Relaxed surfaces of Cu2HgSnTe4 (Pna21)

Miller indices refer to the conventional cell with roughly a = 15.3 Å, b = 7.2 Å, c = 8.8 Å. A slab's termination, or an adsorbate's site, needn't be the most stable one. Unless it was free, the lattice is the bulk crystal's, which may come from another functional.

A (201) slab (16 Cu, 8 Hg, 8 Sn and 32 Te atoms), relaxed in r2SCAN+rVV10 with the first 26 atoms held:
64
Lattice="7.1696 0 0 0 23.198 0 0 0 24.9965" pbc="T T F"
Te 1.867 3.267 10.389
Te 1.717 14.866 10.389
Te 5.615 5.901 10.628
Te 5.14 17.5 10.628
Cu 0.981 5.606 10.767
Cu 2.604 17.205 10.767
Cu 6.188 10.895 11.355
Cu 4.566 22.494 11.355
Te 1.555 10.798 11.667
Te 2.03 22.397 11.667
Te 5.702 1.524 11.809
Te 5.052 13.123 11.809
Cu 1.085 1.538 12.113
Cu 2.499 13.137 12.113
Te 2.118 6.365 12.912
Cu 4.67 6.668 12.884
Te 1.467 17.964 12.912
Cu 6.084 18.267 12.884
Te 5.373 9.129 13.137
Te 5.382 20.728 13.137
Hg 0.948 8.735 13.759
Hg 2.636 20.334 13.759
Hg 4.533 2.692 14.039
Hg 6.221 14.291 14.039
Te 1.788 2.131 14.515
Te 1.797 13.73 14.515
Te 1.583 11.31 7.103
Te 2.001 22.909 7.103
Te 5.367 2.701 7.369
Te 5.387 14.3 7.369
Cu 4.279 0.488 7.746
Cu 6.475 12.087 7.746
Hg 0.76 1.935 8.218
Hg 2.824 13.534 8.218
Te 1.962 7.053 8.716
Te 1.623 18.652 8.716
Hg 6.536 7.9 8.778
Hg 4.218 19.499 8.778
Te 5.27 10.27 9.028
Te 5.485 21.869 9.028
Sn 2.492 9.749 9.277
Sn 1.093 21.348 9.277
Sn 4.65 3.359 9.985
Sn 6.105 14.958 9.985
Te 5.439 5.194 14.828
Te 5.315 16.793 14.828
Sn 1.058 4.813 15.013
Sn 2.527 16.412 15.013
Sn 4.629 10.033 15.727
Sn 6.126 21.632 15.727
Cu 3.053 0.377 15.943
Cu 0.532 11.976 15.943
Te 1.825 9.889 16.179
Te 1.759 21.488 16.179
Te 5.403 1.017 16.371
Te 5.351 12.616 16.371
Cu 4.273 6.399 16.712
Cu 6.481 17.998 16.712
Cu 0.722 7.77 17.007
Cu 2.862 19.369 17.007
Te 2.003 5.664 17.441
Te 1.582 17.263 17.441
Te 5.558 8.309 17.685
Te 5.197 19.908 17.685

A (100) slab (8 Cu, 4 Hg, 4 Sn and 16 Te atoms), relaxed in r2SCAN+rVV10:
32
Lattice="7.1696 0 0 0 8.7517 0 0 0 27.5248" pbc="T T F"
Te 5.36 4.259 7.145
Te 5.604 0.115 7.241
Cu 0.738 0.074 8.143
Hg 0.764 4.298 8.103
Cu 4.821 2.171 8.565
Sn 4.756 6.594 8.578
Te 2.21 2.011 8.725
Te 1.945 6.724 8.793
Te 5.503 2.34 11.034
Te 5.769 6.341 11.185
Cu 1.16 6.54 11.228
Sn 1.119 2.127 11.341
Hg 4.622 8.688 12.107
Cu 4.617 4.356 12.272
Te 2.075 4.486 12.48
Te 1.841 8.541 12.714
Te 5.329 4.165 14.811
Te 5.095 0.11 15.045
Cu 2.552 8.732 15.253
Hg 2.548 4.312 15.418
Sn 6.05 6.503 16.184
Te 1.4 1.965 16.34
Cu 6.009 2.164 16.297
Te 1.666 6.716 16.491
Te 5.224 2.348 18.732
Te 4.96 6.387 18.799
Sn 2.414 2.218 18.947
Cu 2.348 6.547 18.96
Cu 6.431 4.449 19.382
Hg 6.406 8.673 19.422
Te 1.565 4.49 20.284
Te 1.809 8.635 20.38

A (010) slab (24 Cu, 12 Hg, 12 Sn and 48 Te atoms), relaxed in r2SCAN+rVV10:
96
Lattice="8.7517 0 0 0 15.2242 0 0 0 33.8918" pbc="T T F"
Sn 2.202 5.053 6.74
Te 2.004 10.047 7.415
Te 6.797 10.211 7.375
Te 4.534 13.615 7.351
Te 8.583 13.979 7.547
Hg 4.139 0.998 7.998
Cu 6.551 5.095 8.005
Te 8.67 6.447 7.998
Cu 8.736 1.152 8.135
Te 6.629 2.564 8.099
Te 4.343 6.235 8.291
Te 1.98 2.64 8.414
Cu 6.632 12.524 8.419
Sn 2.103 12.629 8.408
Hg 4.508 9.264 8.485
Cu 8.701 9.093 8.589
Hg 8.716 5.973 10.757
Cu 4.382 6.179 10.845
Sn 6.525 2.492 10.916
Cu 2.17 2.489 10.972
Te 6.376 12.646 10.989
Te 0.122 8.911 11.153
Te 2.365 12.53 11.237
Te 4.206 8.717 11.357
Te 4.209 1.079 11.68
Te 2.369 4.914 11.731
Te 0.109 1.315 11.925
Te 6.369 5.086 11.992
Cu 2.179 10.126 12.077
Sn 6.528 10.071 12.109
Cu 4.402 13.742 12.139
Hg 8.711 13.581 12.153
Cu 0 1.437 14.48
Hg 4.315 1.541 14.526
Sn 2.155 5.137 14.513
Cu 6.557 5.111 14.545
Te 1.983 10.161 14.642
Te 4.5 13.854 14.708
Te 6.726 10.298 14.916
Te 8.591 14.11 14.985
Te 6.727 2.691 15.34
Te 8.581 6.521 15.267
Te 4.496 6.274 15.534
Te 1.973 2.553 15.618
Sn 2.158 12.733 15.75
Cu 6.561 12.713 15.72
Cu 0.007 9.075 15.8
Hg 4.321 9.209 15.808
Sn 6.533 2.492 18.142
Hg 8.697 6.015 18.084
Cu 4.383 6.149 18.092
Cu 2.185 2.511 18.172
Te 6.348 12.671 18.274
Te 0.121 8.95 18.358
Te 4.206 8.703 18.625
Te 2.351 12.534 18.552
Te 4.215 1.114 18.906
Te 2.35 4.926 18.976
Te 0.124 1.371 19.184
Te 6.358 5.063 19.25
Cu 2.181 10.114 19.347
Sn 6.531 10.088 19.378
Hg 8.691 13.683 19.366
Cu 4.375 13.787 19.412
Hg 4.335 1.643 21.739
Cu 0.026 1.483 21.753
Cu 6.555 5.098 21.815
Sn 2.152 5.153 21.783
Te 1.993 10.138 21.9
Te 4.485 13.909 21.967
Te 6.744 10.31 22.161
Te 8.584 14.145 22.211
Te 8.581 6.507 22.535
Te 6.74 2.694 22.655
Te 4.498 6.313 22.739
Te 2 2.578 22.903
Cu 6.546 12.736 22.92
Cu 0.006 9.045 23.047
Sn 2.149 12.732 22.976
Hg 4.34 9.251 23.135
Cu 4.325 6.131 25.302
Hg 0.132 5.96 25.406
Sn 6.479 2.596 25.484
Cu 2.256 2.7 25.473
Te 6.356 12.584 25.478
Te 8.719 8.989 25.601
Te 2.253 12.66 25.793
Cu 4.36 14.072 25.756
Te 4.294 8.777 25.894
Cu 2.175 10.129 25.886
Hg 8.515 14.226 25.894
Te 4.207 1.245 26.345
Te 0.158 1.609 26.54
Te 2.421 5.013 26.517
Te 6.38 5.177 26.476
Sn 6.578 10.171 27.152

A (110) slab (24 Cu, 12 Hg, 12 Sn and 48 Te atoms), relaxed in r2SCAN+rVV10:
96
Lattice="8.7517 0 0 0 16.8279 0 0 0 33.4858" pbc="T T F"
Te 4.439 11.891 7.288
Te 6.378 2.022 7.68
Te 2.308 2.271 7.722
Sn 2.024 10.221 7.666
Te 8.711 12.227 7.725
Hg 8.492 3.636 8.192
Cu 4.457 3.454 8.41
Cu 6.569 11.104 8.379
Te 4.231 5.911 8.721
Te 0.167 6.309 8.66
Hg 4.433 13.989 8.956
Cu 8.604 14.155 9.259
Te 2.044 15.113 10.031
Te 6.609 15.488 9.963
Cu 6.466 1.311 10.095
Sn 6.517 6.708 10.05
Cu 2.245 6.77 10.124
Sn 2.145 1.111 10.196
Te 6.399 9.517 10.337
Te 2.413 9.319 10.423
Te 8.543 1.964 11.515
Te 4.472 1.694 11.658
Hg 0.045 9.775 11.73
Cu 4.411 9.961 11.836
Te 1.992 5.613 12.41
Cu 2.16 14.066 12.358
Sn 6.531 14.054 12.391
Te 4.197 12.474 12.488
Te 6.754 5.654 12.682
Te 0.119 12.575 12.797
Cu 0.01 4.119 12.95
Hg 4.356 4.277 13.002
Hg 8.7 0.411 13.92
Cu 4.386 0.545 13.941
Te 4.505 8.915 14.174
Te 2.362 15.871 14.158
Sn 2.156 7.445 14.539
Cu 6.576 7.438 14.499
Te 8.598 9.029 14.507
Te 6.353 15.892 14.518
Cu 0.017 11.559 15.142
Hg 4.319 11.639 15.237
Te 0.119 2.995 15.273
Te 4.222 2.669 15.419
Te 6.736 12.273 16.475
Sn 6.541 3.545 16.719
Cu 2.179 3.592 16.668
Te 1.98 12.041 16.673
Te 6.356 6.342 16.812
Sn 2.165 14.838 16.767
Cu 6.555 14.791 16.817
Te 2.36 6.109 17.01
Te 8.598 15.713 18.067
Hg 8.695 6.744 18.248
Te 4.495 15.388 18.213
Cu 4.392 6.824 18.344
Sn 6.531 10.938 18.947
Te 1.977 2.491 18.968
Te 4.222 9.354 18.979
Cu 2.2 10.945 18.986
Te 6.738 2.511 19.328
Te 0.129 9.468 19.311
Cu 0.011 1.01 19.545
Hg 4.324 1.144 19.565
Hg 8.732 14.106 20.484
Cu 4.386 14.264 20.536
Te 4.495 5.808 20.689
Te 2.378 12.728 20.803
Te 8.573 5.909 20.998
Sn 2.155 4.329 21.095
Cu 6.536 4.317 21.128
Te 6.367 12.77 21.075
Cu 0.035 8.422 21.649
Hg 4.421 8.608 21.756
Te 0.097 16.688 21.828
Te 4.167 16.419 21.971
Te 2.023 8.866 23.149
Te 6.789 9.063 23.063
Sn 6.521 0.444 23.29
Cu 2.09 0.244 23.391
Cu 6.621 11.613 23.362
Sn 2.141 11.675 23.436
Te 2.233 2.895 23.523
Te 6.42 3.27 23.455
Cu 4.228 4.227 24.227
Hg 0.058 4.394 24.53
Te 4.543 12.074 24.826
Te 8.607 12.472 24.765
Cu 2.193 7.278 25.106
Cu 0.081 14.928 25.076
Hg 4.116 14.747 25.294
Te 4.335 6.156 25.761
Sn 6.4 8.162 25.82
Te 6.684 16.111 25.764
Te 2.002 16.361 25.806
Te 0.063 6.492 26.198

A (011) slab (16 Cu, 8 Hg, 8 Sn and 32 Te atoms), relaxed in r2SCAN+rVV10 with the first 24 atoms held:
64
Lattice="11.3135 0 0 0 15.2242 0 0 0 25.0051" pbc="T T F"
Sn 8.884 2.38 10.453
Sn 3.227 5.232 10.453
Te 2.824 10.246 10.649
Te 8.481 12.591 10.649
Te 2.412 2.633 11.152
Te 8.069 4.979 11.152
Sn 7.956 9.992 11.586
Sn 2.299 12.844 11.586
Hg 4.967 1.717 11.734
Hg 10.623 5.895 11.734
Te 10.38 8.827 12.319
Te 4.724 14.009 12.319
Te 10.08 1.215 12.686
Te 4.423 6.397 12.686
Hg 3.897 9.329 13.039
Hg 9.554 13.507 13.039
Cu 0.957 2.414 13.26
Cu 6.614 5.198 13.26
Te 6.347 10.376 13.859
Te 0.69 12.461 13.859
Te 6.252 2.763 13.975
Te 0.595 4.849 13.975
Cu 0.061 10.026 14.354
Cu 5.718 12.811 14.354
Te 3.156 1.605 6.997
Te 8.813 6.007 6.997
Hg 9.275 8.534 7.849
Hg 3.618 14.303 7.849
Te 11.178 10.407 7.971
Te 5.522 12.429 7.971
Te 10.686 2.571 8.341
Te 5.029 5.041 8.341
Cu 4.974 2.541 8.447
Cu 10.63 5.071 8.447
Cu 1.616 1.563 9.005
Cu 7.273 6.049 9.005
Cu 4.96 10.487 9.383
Cu 10.616 12.349 9.383
Te 6.615 0.954 9.52
Te 0.958 6.659 9.52
Te 6.671 8.632 9.542
Te 1.014 14.205 9.542
Cu 0.445 9.265 10.166
Cu 6.102 13.571 10.166
Cu 8.386 1.522 14.601
Cu 2.729 6.09 14.601
Te 2.173 1.05 15.018
Te 7.83 6.563 15.018
Te 2.097 8.611 15.08
Te 7.754 14.226 15.08
Cu 7.63 9.065 15.618
Cu 1.973 13.771 15.618
Sn 4.556 2.185 16.296
Sn 10.213 5.427 16.296
Te 9.803 10.081 16.383
Te 4.147 12.756 16.383
Hg 11.122 1.145 16.7
Te 9.023 2.83 16.725
Te 3.366 4.782 16.725
Hg 5.465 6.468 16.7
Sn 3.389 10.169 17.166
Sn 9.046 12.667 17.166
Te 5.92 9.031 17.624
Te 0.263 13.805 17.624

A (011) slab (16 Cu, 8 Hg, 8 Sn and 32 Te atoms), relaxed in r2SCAN+rVV10 with the first 24 atoms held:
64
Lattice="11.3135 0 0 0 15.2242 0 0 0 25.0051" pbc="T T F"
Sn 8.884 2.38 10.453
Sn 3.227 5.232 10.453
Te 2.824 10.246 10.649
Te 8.481 12.591 10.649
Te 2.412 2.633 11.152
Te 8.069 4.979 11.152
Sn 7.956 9.992 11.586
Sn 2.299 12.844 11.586
Hg 4.967 1.717 11.734
Hg 10.623 5.895 11.734
Te 10.38 8.827 12.319
Te 4.724 14.009 12.319
Te 10.08 1.215 12.686
Te 4.423 6.397 12.686
Hg 3.897 9.329 13.039
Hg 9.554 13.507 13.039
Cu 0.957 2.414 13.26
Cu 6.614 5.198 13.26
Te 6.347 10.376 13.859
Te 0.69 12.461 13.859
Te 6.252 2.763 13.975
Te 0.595 4.849 13.975
Cu 0.061 10.026 14.354
Cu 5.718 12.811 14.354
Te 3.15 1.615 7.012
Te 8.807 5.997 7.012
Hg 9.306 8.522 7.825
Hg 3.649 14.315 7.825
Te 11.182 10.417 7.975
Te 5.526 12.42 7.975
Te 10.67 2.553 8.332
Te 5.013 5.059 8.332
Cu 4.981 2.56 8.445
Cu 10.638 5.052 8.445
Cu 1.599 1.557 9.011
Cu 7.256 6.055 9.011
Cu 4.961 10.471 9.381
Cu 10.618 12.365 9.381
Te 6.609 0.963 9.523
Te 0.953 6.65 9.523
Te 6.679 8.63 9.542
Te 1.023 14.207 9.542
Cu 0.45 9.254 10.162
Cu 6.107 13.582 10.162
Cu 8.372 1.495 14.593
Cu 2.716 6.117 14.593
Te 2.175 1.056 15.014
Te 7.832 6.556 15.014
Te 2.118 8.647 15.086
Te 7.775 14.189 15.086
Cu 7.589 9.061 15.637
Cu 1.933 13.775 15.637
Sn 4.54 2.224 16.29
Sn 10.197 5.388 16.29
Te 9.777 10.088 16.35
Te 4.12 12.748 16.35
Hg 11.118 1.05 16.729
Te 9.042 2.773 16.72
Te 3.385 4.839 16.72
Hg 5.462 6.563 16.729
Sn 3.305 10.2 17.281
Sn 8.961 12.637 17.281
Te 5.913 9.113 17.653
Te 0.256 13.724 17.653

A (021) slab (32 Cu, 16 Hg, 16 Sn and 64 Te atoms), relaxed in r2SCAN+rVV10 with the first 56 atoms held:
128
Lattice="15.2242 0 0 0 18.9148 0 0 0 28.8725" pbc="T T F"
Te 4.979 15.2 11.333
Cu 12.811 5.693 11.766
Sn 9.992 15.18 11.781
Te 6.622 3.551 11.874
Te 14.235 3.554 11.883
Sn 5.232 1.118 12.084
Cu 2.414 10.565 12.116
Te 1.215 12.827 12.21
Te 10.246 1.446 12.39
Cu 9.126 3.709 12.691
Hg 13.507 13.227 12.701
Cu 6.099 8.502 12.848
Te 12.461 10.644 12.766
Hg 1.717 17.995 12.798
Te 4.849 10.701 12.905
Te 2.633 1.693 12.991
Sn 12.844 1.673 13.439
Cu 10.026 11.101 13.424
Te 14.009 18.056 13.429
Te 0.99 8.959 13.533
Te 8.602 8.962 13.541
Sn 2.38 6.526 13.743
Cu 5.198 15.973 13.775
Te 6.397 18.236 13.868
Te 12.591 6.854 14.048
Cu 13.711 9.117 14.35
Te 10.376 16.052 14.425
Hg 9.329 18.635 14.36
Hg 5.895 4.488 14.457
Cu 1.514 13.91 14.507
Te 2.763 16.109 14.564
Te 4.979 7.101 14.65
Te 8.827 4.549 15.088
Sn 9.992 7.082 15.098
Cu 12.811 16.509 15.083
Te 6.622 14.367 15.192
Te 14.235 14.37 15.2
Cu 2.414 2.466 15.433
Sn 5.232 11.935 15.401
Te 1.215 4.729 15.527
Te 10.246 12.263 15.707
Hg 13.507 5.128 16.019
Cu 9.126 14.525 16.008
Te 12.461 2.546 16.084
Hg 1.717 9.897 16.115
Cu 6.099 0.403 16.166
Te 4.849 2.602 16.222
Te 2.633 12.509 16.309
Cu 10.026 3.002 16.742
Te 14.009 9.957 16.746
Sn 12.844 12.49 16.757
Te 0.99 0.86 16.85
Te 8.602 0.863 16.858
Cu 5.198 7.874 17.092
Sn 2.38 17.343 17.06
Te 12.591 17.671 17.366
Te 6.035 15.562 7.231
Te 10.531 13.133 7.55
Hg 8.562 14.901 7.932
Te 2.572 13.299 8.034
Cu 5.082 13.408 8.101
Sn 5.262 8.905 8.278
Te 6.645 11.48 8.625
Te 14.256 11.505 8.605
Te 1.651 2.212 8.758
Te 12.452 18.646 9.031
Te 10.169 9.43 9.069
Cu 12.505 13.239 9.061
Cu 9.248 11.808 9.294
Te 5.112 0.07 9.505
Hg 14.345 1.571 9.486
Cu 6.053 16.626 9.527
Cu 2.61 0.046 9.578
Te 2.826 9.655 9.73
Cu 1.332 11.712 9.7
Te 13.709 7.118 9.863
Sn 12.723 9.751 10.086
Hg 1.139 7.559 10.15
Te 8.639 17.021 10.226
Te 0.979 17.137 10.171
Sn 2.377 14.684 10.391
Te 6.415 7.513 10.531
Cu 10.497 18.701 10.535
Te 12.647 15.035 10.793
Cu 13.602 17.449 10.948
Te 10.414 5.087 10.999
Cu 5.144 5.451 11.119
Hg 9.421 7.612 11.069
Hg 5.918 12.576 11.102
Cu 1.48 3.016 11.159
Te 2.642 5.311 11.198
Te 8.864 12.617 11.715
Te 6.329 10.147 17.255
Hg 9.188 10.423 17.516
Cu 13.768 0.986 17.577
Te 10.476 7.931 17.732
Cu 1.563 5.851 17.828
Te 2.786 8.093 17.884
Hg 5.852 15.287 17.863
Te 4.941 17.949 17.985
Te 6.682 6.111 18.26
Te 8.844 15.62 18.293
Te 14.242 6.203 18.485
Cu 12.92 8.413 18.492
Hg 14.107 15.742 18.576
Cu 2.732 13.283 18.754
Sn 5.489 3.487 18.925
Sn 10.093 18.18 18.855
Te 10.181 3.984 19.097
Te 1.549 15.566 19.073
Cu 9.153 6.291 19.175
Cu 10.01 13.637 19.246
Te 12.531 13.456 19.377
Hg 1.033 2.89 19.502
Cu 5.944 11.335 19.496
Te 2.973 4.706 19.675
Te 4.992 13.615 19.861
Te 13.808 1.912 19.962
Cu 13.997 11.484 20.004
Te 8.563 11.775 20.122
Te 1.218 11.83 20.254
Sn 12.648 4.553 20.359
Hg 6.178 7.824 20.351
Sn 2.203 9.205 20.507
Te 12.926 9.404 20.866
Sn 10.185 9.677 20.978
Te 4.85 9.926 21.359
Te 8.911 7.364 21.549

A (001) slab (16 Cu, 8 Hg, 8 Sn and 32 Te atoms), relaxed in r2SCAN+rVV10 with the first 32 atoms held:
64
Lattice="7.1696 0 0 0 15.2242 0 0 0 29.933" pbc="T T F"
Te 5.382 6.622 11.516
Te 5.373 14.235 11.516
Hg 2.636 5.895 11.627
Hg 0.948 13.507 11.627
Cu 6.188 1.514 11.679
Cu 4.566 9.126 11.679
Te 1.555 1.215 11.81
Te 2.03 8.827 11.81
Te 5.052 2.633 13.658
Te 5.702 10.246 13.658
Sn 6.109 5.232 13.846
Sn 4.645 12.844 13.846
Cu 2.499 2.414 13.868
Cu 1.085 10.026 13.868
Te 1.717 4.849 14.041
Te 1.867 12.461 14.041
Te 1.797 0.99 15.892
Te 1.788 8.602 15.892
Hg 6.221 1.717 16.003
Hg 4.533 9.329 16.003
Cu 2.604 6.099 16.055
Cu 0.981 13.711 16.055
Te 5.14 6.397 16.186
Te 5.615 14.009 16.186
Te 1.467 4.979 18.034
Te 2.118 12.591 18.034
Sn 2.525 2.38 18.222
Cu 6.084 5.198 18.244
Sn 1.06 9.992 18.222
Cu 4.67 12.811 18.244
Te 5.302 2.763 18.417
Te 5.452 10.376 18.417
Te 5.196 5.997 7.108
Te 5.558 13.609 7.108
Te 1.76 1.088 7.175
Te 1.825 8.7 7.175
Hg 5.985 0.903 7.94
Cu 2.836 6.477 7.875
Hg 4.77 8.515 7.94
Cu 0.749 14.089 7.875
Te 1.416 4.989 9.289
Te 2.169 12.601 9.289
Cu 6.007 5.298 9.396
Cu 4.747 12.91 9.396
Sn 2.478 2.383 9.462
Sn 1.107 9.995 9.462
Te 5.271 2.831 9.699
Te 5.484 10.443 9.699
Te 5.426 6.54 20.295
Te 5.328 14.152 20.295
Cu 6.107 1.416 20.401
Cu 4.647 9.028 20.401
Te 1.505 1.19 20.51
Hg 2.729 5.707 20.469
Te 2.08 8.803 20.51
Hg 0.856 13.32 20.469
Cu 2.872 2.748 21.911
Cu 0.713 10.36 21.911
Te 5.241 2.47 22.559
Te 5.514 10.082 22.559
Sn 6.138 5.132 22.738
Sn 4.617 12.744 22.738
Te 1.8 4.797 22.913
Te 1.784 12.41 22.913

A (101) slab (16 Cu, 8 Hg, 8 Sn and 32 Te atoms), relaxed in r2SCAN+rVV10 with the first 32 atoms held:
64
Lattice="7.1696 0 0 0 17.5604 0 0 0 27.3725" pbc="T T F"
Hg 4.533 16.783 10.934
Te 2.118 3.063 11.069
Cu 4.67 3.358 11.142
Cu 6.188 7.852 11.08
Sn 6.109 12.156 11.106
Te 1.788 16.097 11.2
Te 1.555 7.659 11.343
Te 1.717 11.921 11.466
Te 5.373 5.601 12.186
Te 5.052 9.81 12.238
Sn 1.06 0.903 12.527
Te 5.452 1.333 12.505
Cu 2.499 9.724 12.53
Hg 0.948 5.026 12.645
Cu 2.604 14.008 12.589
Te 5.14 14.332 12.554
Hg 6.221 10.184 14.727
Cu 4.566 1.253 14.874
Sn 4.645 5.557 14.9
Te 1.467 14.024 14.863
Cu 6.084 14.319 14.936
Te 1.797 9.498 14.994
Te 2.03 1.059 15.136
Te 1.867 5.322 15.26
Te 5.702 3.21 16.032
Te 5.382 16.562 15.98
Cu 1.085 3.124 16.323
Te 5.615 7.733 16.347
Sn 2.525 11.864 16.321
Te 5.302 12.294 16.299
Cu 0.981 7.409 16.382
Hg 2.636 15.987 16.439
Sn 4.64 1.095 6.882
Te 1.711 9.725 7.176
Te 1.974 14.467 7.241
Te 2.003 5.149 7.415
Te 1.89 0.946 7.583
Hg 6.478 5.53 7.998
Cu 6.567 10.014 7.991
Cu 4.336 14.431 7.969
Te 5.313 12.133 8.47
Te 5.724 16.442 8.469
Sn 2.527 7.558 8.734
Te 5.341 7.917 8.66
Hg 2.111 12.126 8.676
Cu 1.128 16.346 8.723
Cu 1.088 3.035 8.755
Te 5.652 3.024 8.837
Hg 4.449 3.485 18.595
Te 2.113 7.34 18.674
Cu 6.113 12.1 18.705
Sn 6.202 16.404 18.681
Te 1.615 2.999 18.767
Cu 4.668 7.816 18.762
Te 1.531 12.068 18.883
Te 1.848 16.387 19.128
Cu 2.929 14.127 19.24
Cu 3.074 1.037 19.356
Hg 0.212 9.05 19.509
Te 4.988 10.106 19.929
Te 5.4 5.673 20.03
Te 5.28 14.145 20.023
Te 5.421 1.041 20.148
Sn 1.06 5.283 20.488

A (011) slab (16 Cu, 8 Hg, 8 Sn and 32 Te atoms), relaxed in r2SCAN+rVV10 with the first 24 atoms held:
64
Lattice="11.3135 0 0 0 15.2242 0 0 0 25.379" pbc="T T F"
Cu 5.5 2.414 10.86
Cu 11.157 5.198 10.86
Te 10.89 10.376 11.459
Te 5.234 12.461 11.459
Te 10.795 2.763 11.575
Te 5.139 4.849 11.575
Cu 4.604 10.026 11.954
Cu 10.261 12.811 11.954
Cu 1.601 1.514 12.165
Cu 7.258 6.099 12.165
Te 6.62 0.99 12.686
Te 0.964 6.622 12.686
Te 6.615 8.602 12.693
Te 0.958 14.235 12.693
Cu 0.573 9.126 13.42
Cu 6.23 13.711 13.42
Sn 8.884 2.38 13.6
Sn 3.227 5.232 13.6
Te 2.824 10.246 13.796
Te 8.481 12.591 13.796
Te 2.412 2.633 14.299
Te 8.069 4.979 14.299
Sn 7.956 9.992 14.733
Sn 2.299 12.844 14.733
Te 11.141 0.757 7.594
Te 5.484 6.855 7.594
Sn 2.079 2.277 8.146
Sn 7.736 5.335 8.146
Te 7.461 10.543 8.234
Te 1.805 12.293 8.234
Te 6.758 2.733 8.654
Te 1.101 4.879 8.654
Cu 5.493 9.109 8.734
Cu 11.15 13.727 8.734
Sn 0.849 9.665 8.924
Sn 6.505 13.171 8.924
Hg 9.195 1.745 9.465
Hg 3.538 5.867 9.465
Te 3.416 8.771 10.087
Te 9.073 14.065 10.087
Te 3.362 1.114 10.367
Te 9.019 6.498 10.367
Hg 8.374 9.494 10.606
Hg 2.718 13.343 10.606
Hg 5.158 1.826 14.962
Hg 10.815 5.786 14.962
Te 10.331 8.764 15.443
Te 4.675 14.072 15.443
Te 10.134 1.43 15.906
Te 4.477 6.183 15.906
Cu 0.67 3.283 15.977
Cu 6.326 4.329 15.977
Hg 3.9 9.451 16.308
Hg 9.557 13.385 16.308
Cu 0.654 10.015 16.864
Cu 6.311 12.821 16.864
Cu 7.884 1.517 17.016
Cu 2.227 6.095 17.016
Te 6.437 10.327 17.064
Te 0.78 12.509 17.064
Te 5.725 2.561 17.577
Te 0.069 5.051 17.577
Te 2.077 8.414 18.097
Te 7.734 14.422 18.097

A (021) slab (32 Cu, 16 Hg, 16 Sn and 64 Te atoms), relaxed in r2SCAN+rVV10 with the first 48 atoms held:
128
Lattice="15.2242 0 0 0 18.9148 0 0 0 27.5573" pbc="T T F"
Cu 6.099 8.502 11.431
Hg 1.717 17.995 11.381
Te 4.849 10.701 11.488
Te 2.633 1.693 11.574
Sn 12.844 1.673 12.022
Cu 10.026 11.101 12.007
Te 14.009 18.056 12.012
Te 0.99 8.959 12.116
Te 8.602 8.962 12.124
Sn 2.38 6.526 12.326
Cu 5.198 15.973 12.357
Te 6.397 18.236 12.451
Te 12.591 6.854 12.631
Cu 13.711 9.117 12.932
Hg 9.329 18.635 12.943
Hg 5.895 4.488 13.04
Te 10.376 16.052 13.008
Cu 1.514 13.91 13.09
Te 2.763 16.109 13.147
Te 4.979 7.101 13.233
Te 8.827 4.549 13.671
Sn 9.992 7.082 13.681
Cu 12.811 16.509 13.666
Te 6.622 14.367 13.775
Te 14.235 14.37 13.783
Cu 2.414 2.466 14.016
Sn 5.232 11.935 13.984
Te 1.215 4.729 14.11
Te 10.246 12.263 14.29
Hg 13.507 5.128 14.602
Cu 9.126 14.525 14.591
Cu 6.099 0.403 14.748
Te 12.461 2.546 14.667
Hg 1.717 9.897 14.698
Te 4.849 2.602 14.805
Te 2.633 12.509 14.892
Cu 10.026 3.002 15.325
Te 14.009 9.957 15.329
Sn 12.844 12.49 15.339
Te 0.99 0.86 15.433
Te 8.602 0.863 15.441
Sn 2.38 17.343 15.643
Cu 5.198 7.874 15.675
Te 6.397 10.137 15.768
Te 12.591 17.671 15.948
Cu 13.711 1.018 16.25
Te 10.376 7.954 16.325
Hg 9.329 10.536 16.26
Sn 5.104 8.92 7.051
Te 6.607 11.372 7.233
Te 1.631 2.125 7.406
Te 10.315 9.442 7.63
Te 12.451 18.669 7.829
Te 4.989 18.824 8.148
Te 2.671 9.942 8.221
Hg 14.346 1.58 8.33
Cu 2.453 18.842 8.27
Te 13.68 7.13 8.539
Sn 12.979 9.925 8.543
Cu 8.814 11.207 8.511
Sn 2.358 14.342 8.553
Hg 1.09 7.777 8.714
Te 8.737 16.901 8.662
Te 0.973 16.898 8.908
Te 6.385 7.45 9.167
Cu 6.29 16.921 9.181
Cu 10.402 18.682 9.243
Te 12.653 14.866 9.252
Te 10.334 5.129 9.4
Hg 5.773 12.569 9.536
Hg 9.412 7.687 9.596
Cu 13.606 17.238 9.574
Cu 5.082 5.405 9.732
Cu 1.43 3.055 9.764
Te 2.575 5.373 9.752
Te 4.791 15.093 9.992
Sn 10.103 15.148 10.313
Te 6.626 3.553 10.44
Cu 12.617 5.651 10.357
Te 8.722 12.711 10.535
Sn 5.225 1.096 10.614
Te 14.201 3.618 10.569
Cu 2.423 10.581 10.695
Te 1.265 12.852 10.8
Te 10.207 1.516 11.015
Cu 9.184 3.867 11.232
Hg 13.581 13.144 11.218
Te 12.438 10.592 11.324
Cu 1.483 5.861 16.404
Te 2.771 8.056 16.447
Hg 5.722 15.002 16.363
Te 5.008 17.834 16.515
Cu 12.804 8.432 16.993
Te 8.776 15.406 16.982
Sn 10.023 17.897 17.026
Te 6.568 6.31 17.147
Te 14.166 6.261 17.062
Sn 5.092 3.941 17.313
Cu 2.699 13.231 17.366
Te 1.288 15.44 17.356
Te 10.267 4.165 17.598
Cu 9.063 6.376 17.798
Cu 5.997 11.373 17.997
Te 12.533 13.378 18.021
Cu 10.026 13.493 17.988
Hg 1.674 1.844 18.099
Hg 13.53 16.031 18.073
Te 2.553 4.508 18.259
Te 13.966 2.214 18.475
Te 4.921 13.592 18.517
Cu 4.473 0.236 18.581
Cu 14.009 11.419 18.663
Hg 8.775 2.126 18.77
Te 8.615 11.577 18.756
Te 1.224 11.774 18.891
Sn 12.709 4.728 19.107
Sn 2.197 9.131 19.076
Cu 1.349 17.236 19.1
Te 6.033 2.156 19.265
Te 12.751 9.377 19.344
Cu 12.853 0.191 19.441
Te 10.345 18.825 19.63
Hg 6.655 8.243 19.676
Te 4.757 10.104 19.895
Te 2.534 0.209 20.149
Te 9.114 7.28 20.204
Te 14.341 17.347 20.347
Sn 10.256 9.924 20.592
